Relaxed crystal structures

ZrCl3 (C2/m), relaxed in r2SCAN+rVV10:
{"group": "C2/m", "cell": {"a": 6.302, "b": 10.614, "c": 6.068, "beta": 90.3}, "sites": [["Zr", "4g", 0, 0.1426, 0], ["Cl", "4i", 0.1731, 0, 0.7286], ["Cl", "8j", 0.1781, 0.3266, 0.7653]]}

Li2MnZr6Cl15 (I4/mmm), relaxed in r2SCAN+rVV10:
{"group": "I4/mmm", "cell": {"a": 10.363, "c": 10.168}, "sites": [["Li", "4d", 0, 0.5, 0.25], ["Mn", "2a", 0, 0, 0], ["Zr", "4e", 0, 0, 0.2391], ["Zr", "8i", 0.2306, 0, 0], ["Cl", "2b", 0, 0, 0.5], ["Cl", "4c", 0, 0.5, 0], ["Cl", "8h", 0.2465, 0.2465, 0], ["Cl", "16n", 0, 0.2508, 0.2523]]}

Li2Zr6BCl15 (I4/mmm), relaxed in r2SCAN+rVV10:
{"group": "I4/mmm", "cell": {"a": 10.222, "c": 9.982}, "sites": [["Li", "4d", 0, 0.5, 0.25], ["B", "2a", 0, 0, 0], ["Zr", "4e", 0, 0, 0.233], ["Zr", "8i", 0.2237, 0, 0], ["Cl", "2b", 0, 0, 0.5], ["Cl", "4c", 0, 0.5, 0], ["Cl", "8h", 0.2468, 0.2468, 0], ["Cl", "16n", 0, 0.2498, 0.2536]]}

Zr3TeCl7 (P3m1), relaxed in r2SCAN+rVV10:
{"group": "P3m1", "cell": {"a": 7.306, "c": 6.601}, "sites": [["Zr", "3d", 0.1509, 0.8491, 0], ["Te", "1a", 0, 0, 0.3134], ["Cl", "1b", "1/3", "2/3", 0.7786], ["Cl", "3d", 0.4964, 0.5036, 0.2015], ["Cl", "3d", 0.8341, 0.1659, 0.7661]]}

Zr3TeCl7 (P-3m1), relaxed in r2SCAN+rVV10:
{"group": "P-3m1", "cell": {"a": 7.32, "c": 12.64}, "sites": [["Zr", "6i", 0.4831, 0.5169, 0.2395], ["Te", "2d", "1/3", "2/3", 0.4054], ["Cl", "2d", "2/3", "1/3", 0.1267], ["Cl", "6i", 0.8317, 0.1683, 0.3411], ["Cl", "6i", 0.17, 0.83, 0.1151]]}
